Relaxed point defects in Sc3Zr2Sn5Ni5 (Imm2)

Each is one defect in a periodic cell, named by the atoms that it adds and removes. Nearby atoms may have rearranged, and its site needn't be the most stable one. Unless it was free, the lattice is the bulk crystal's, which may come from another functional.

One Sc vacancy (Ni20Sc11Sn20Zr8), relaxed in r2SCAN:
59
Lattice="-8.6539 0 -6.1312 -8.6539 0 6.1312 6.4904 10.8471 -3.0656" pbc="T T T"
Ni -2.15 8.686 -7.65
Sc -4.313 4.326 -6.096
Sn -6.481 6.478 -6.132
Zr -4.311 8.681 -6.132
Ni -8.655 6.457 -4.659
Ni -8.653 2.23 -4.616
Ni -4.311 2.185 -4.552
Ni -4.314 6.516 -4.6
Ni 0 6.524 -4.601
Sn -8.649 0.015 -3.098
Zr -10.838 2.192 -3.059
Zr -6.468 2.197 -3.061
Sn -8.657 4.355 -3.08
Sn 0.002 4.354 -3.067
Sc -10.847 6.511 -3.053
Sc -6.461 6.504 -3.06
Sc -2.142 6.533 -3.064
Sc 2.138 6.54 -3.06
Sn -8.649 8.674 -3.067
Sn -4.319 8.693 -3.064
Sn -0.007 8.712 -3.071
Sn 4.319 8.697 -3.056
Sc -6.466 10.835 -3.078
Sn -4.291 4.366 -3.046
Ni -10.8 0.014 -1.583
Ni -6.503 0.02 -1.584
Ni -10.839 4.323 -1.557
Ni -6.471 4.322 -1.556
Ni -2.087 4.312 -1.48
Ni 2.087 4.303 -1.476
Ni -6.501 8.664 -1.522
Ni -2.164 8.661 -1.504
Ni 2.159 8.668 -1.501
Sc -8.656 0.005 -0.016
Sc -4.347 0.001 -0.013
Sn -15.139 2.138 0.016
Sn -10.813 2.156 0.008
Sn -6.498 2.157 0.012
Sn -2.166 2.152 0.02
Sc -8.658 4.325 -0.007
Sc -4.342 4.326 0.034
Sn -10.812 6.488 -0.012
Sn -6.498 6.481 -0.008
Sn -2.176 6.479 0.005
Zr -8.654 8.677 -0.001
Zr -4.346 8.676 0.001
Zr 0.001 8.656 -0.024
Sn -6.497 10.843 -0.015
Sn -2.167 10.824 -0.015
Sn 2.168 10.84 -0.008
Ni -4.342 6.514 1.536
Ni 0.002 10.82 1.5
Ni -8.653 2.167 1.572
Ni -4.342 2.185 1.585
Sc -2.165 10.828 3.025
Zr -6.508 2.139 3.084
Zr -10.8 2.15 3.077
Sn -4.367 4.367 3.089
Ni -10.821 0.004 4.57

One Zr vacancy (Ni20Sc12Sn20Zr7), relaxed in r2SCAN:
59
Lattice="-8.6539 0 -6.1312 -8.6539 0 6.1312 6.4904 10.8471 -3.0656" pbc="T T T"
Sn -6.508 6.531 -6.169
Sc -4.328 4.322 -6.114
Zr -4.315 8.674 -6.142
Sn -2.158 10.834 -6.144
Ni -8.649 2.173 -4.569
Ni -4.323 2.166 -4.57
Ni -4.372 6.544 -4.621
Ni 0.001 6.552 -4.594
Ni -4.343 10.821 -4.64
Ni 0.004 10.821 -4.617
Zr -10.839 2.136 -3.063
Zr -6.472 2.145 -3.058
Zr -2.157 2.17 -3.052
Sn -4.322 4.357 -3.06
Sn -0.006 4.373 -3.056
Sc -2.18 6.511 -3.099
Sn -8.652 8.741 -3.118
Sn -4.319 8.683 -3.064
Sn 4.315 8.685 -3.064
Sn -8.654 4.274 -3.014
Sc -10.819 6.498 -3.047
Sc -6.484 6.491 -3.048
Sn 0.003 8.693 -3.013
Ni -10.805 4.315 -1.555
Ni -6.497 4.317 -1.553
Ni -6.499 8.655 -1.55
Ni -2.143 4.349 -1.518
Ni 2.141 4.338 -1.515
Ni -10.807 8.658 -1.55
Ni -2.08 8.676 -1.455
Ni 2.083 8.668 -1.457
Ni -0.001 8.801 -0.086
Sc -12.953 0.013 0
Sc -8.663 0.022 -0.031
Sc -4.32 0.028 -0.033
Sc -0.025 0.012 0.005
Sn -15.141 2.137 0.004
Sn -10.811 2.16 0.006
Sn -6.496 2.154 0.009
Sn -2.167 2.157 0.01
Sc -8.653 4.338 0.04
Sc -4.325 4.324 0.02
Sc 0 4.29 0.011
Sn -10.83 6.476 -0.012
Sn -6.477 6.477 -0.009
Sn -2.143 6.534 -0.037
Zr -8.653 8.657 -0.01
Zr -4.336 8.676 -0.011
Sn -6.486 10.829 -0.014
Sn -2.118 10.812 -0.01
Sn 2.104 10.8 -0.014
Ni -4.278 6.544 1.512
Ni -4.312 10.828 1.494
Ni -0.003 10.788 1.461
Ni -8.649 2.162 1.577
Ni -4.342 2.161 1.572
Sc -6.474 6.5 3.033
Zr -6.496 2.208 3.066
Sn -4.322 4.365 3.076

One Ni vacancy (Ni19Sc12Sn20Zr8), relaxed in r2SCAN:
59
Lattice="-8.6539 0 -6.1312 -8.6539 0 6.1312 6.4904 10.8471 -3.0656" pbc="T T T"
Ni -2.155 8.671 -7.647
Sn -6.399 6.475 -6.21
Zr -4.311 8.698 -6.119
Zr -0.003 8.665 -6.099
Ni -8.657 2.194 -4.564
Ni -4.312 2.173 -4.568
Ni -4.352 6.529 -4.616
Ni 0 6.527 -4.61
Ni 0.002 10.845 -4.621
Sn -8.641 0.013 -3.069
Zr -10.852 2.155 -3.07
Zr -6.46 2.17 -3.066
Zr -2.161 2.174 -3.056
Sn -4.325 4.383 -3.062
Sn -0.002 4.357 -3.054
Sc -10.794 6.533 -3.088
Sc -6.518 6.526 -3.09
Sc -2.154 6.527 -3.107
Sc -2.17 10.824 -3.059
Sc 2.166 10.844 -3.066
Sn -8.659 4.248 -2.982
Sn -4.332 8.676 -3.048
Sn 0.003 8.699 -3.031
Sn 4.324 8.679 -3.046
Sn -8.654 8.786 -2.995
Ni -10.812 0 -1.559
Ni -10.807 4.333 -1.565
Ni -6.503 4.334 -1.562
Ni -2.153 4.329 -1.527
Ni 2.151 4.324 -1.524
Ni -6.501 8.665 -1.519
Ni -2.146 8.664 -1.481
Ni 2.145 8.665 -1.484
Sn -2.258 6.472 -0.078
Sc -12.949 0.019 -0.012
Sc -0.032 0.015 -0.007
Sn -15.149 2.142 0.013
Sn -6.513 2.141 0.007
Sn -10.788 2.159 0.004
Sn -2.17 2.163 0.01
Sc -12.96 4.294 0.014
Sc -8.65 4.346 0.044
Sc -4.358 4.298 0.014
Sc 0.002 4.323 0.008
Sn -10.832 6.484 -0.032
Sn -6.478 6.489 -0.031
Zr -0.004 8.625 0.042
Zr -4.339 8.695 0.013
Sn -6.495 10.843 -0.006
Sn -2.155 10.84 -0.001
Sn 2.143 10.828 -0.004
Ni -4.303 6.529 1.517
Ni -0.003 10.825 1.496
Ni -8.652 2.168 1.574
Ni -4.344 2.167 1.566
Sc -6.5 6.522 3.024
Zr -6.493 2.173 3.081
Sn -4.327 4.381 3.071
Ni -10.824 0.002 4.577

One Sn vacancy (Ni20Sc12Sn19Zr8), relaxed in r2SCAN:
59
Lattice="-8.6539 0 -6.1312 -8.6539 0 6.1312 6.4904 10.8471 -3.0656" pbc="T T T"
Ni -2.174 8.679 -7.642
Sc -8.658 0.027 -6.117
Sn -6.478 2.177 -6.125
Sn -6.474 6.464 -6.147
Zr -4.335 8.678 -6.136
Zr 0.001 8.688 -6.128
Ni -8.658 6.613 -4.677
Ni -8.657 2.107 -4.61
Ni -4.333 2.166 -4.566
Ni -4.329 6.535 -4.615
Zr -10.824 2.177 -3.066
Zr -6.49 2.176 -3.067
Zr -2.16 2.174 -3.067
Sn -4.328 4.367 -3.111
Sn -0.002 4.37 -3.087
Sc -10.819 6.516 -3.071
Sc -6.497 6.512 -3.072
Sc -2.163 6.531 -3.068
Sc 2.16 6.529 -3.067
Sn -4.331 8.692 -3.065
Sn -0.001 8.698 -3.058
Sn 4.329 8.694 -3.063
Sc -2.167 10.838 -3.064
Sc 2.167 10.845 -3.072
Sn -8.658 0.006 -3.044
Sn -8.66 8.699 -3.04
Ni -10.831 0.011 -1.579
Ni -6.482 0.014 -1.575
Ni -2.158 4.321 -1.558
Ni -10.902 4.314 -1.501
Ni -6.408 4.312 -1.502
Ni -6.484 8.67 -1.519
Ni -2.165 8.673 -1.503
Ni 2.16 8.673 -1.506
Sc -12.986 0.001 -0.007
Sn -10.805 2.141 0.007
Sn -6.505 2.139 0.008
Sn -2.182 2.179 0.005
Sc -12.949 4.32 -0.037
Sc -8.655 4.318 -0.034
Sc -4.362 4.322 -0.035
Sc -0.003 4.328 0.001
Sn -10.804 6.501 -0.015
Sn -6.506 6.498 -0.015
Sn -2.187 6.466 -0.015
Zr -4.326 8.683 -0.002
Zr -0.002 8.652 0.019
Sn -2.16 10.846 0
Ni -8.655 6.521 1.507
Ni -4.328 6.537 1.518
Ni -8.654 2.185 1.555
Ni -4.324 2.166 1.567
Sn -4.331 4.369 3.02
Sn -12.979 0.004 3.06
Sn -4.336 0.002 3.06
Zr -6.496 2.174 3.066
Ni -10.813 0.01 4.573
Ni -6.497 0.006 4.578
Ni -6.5 4.32 4.576
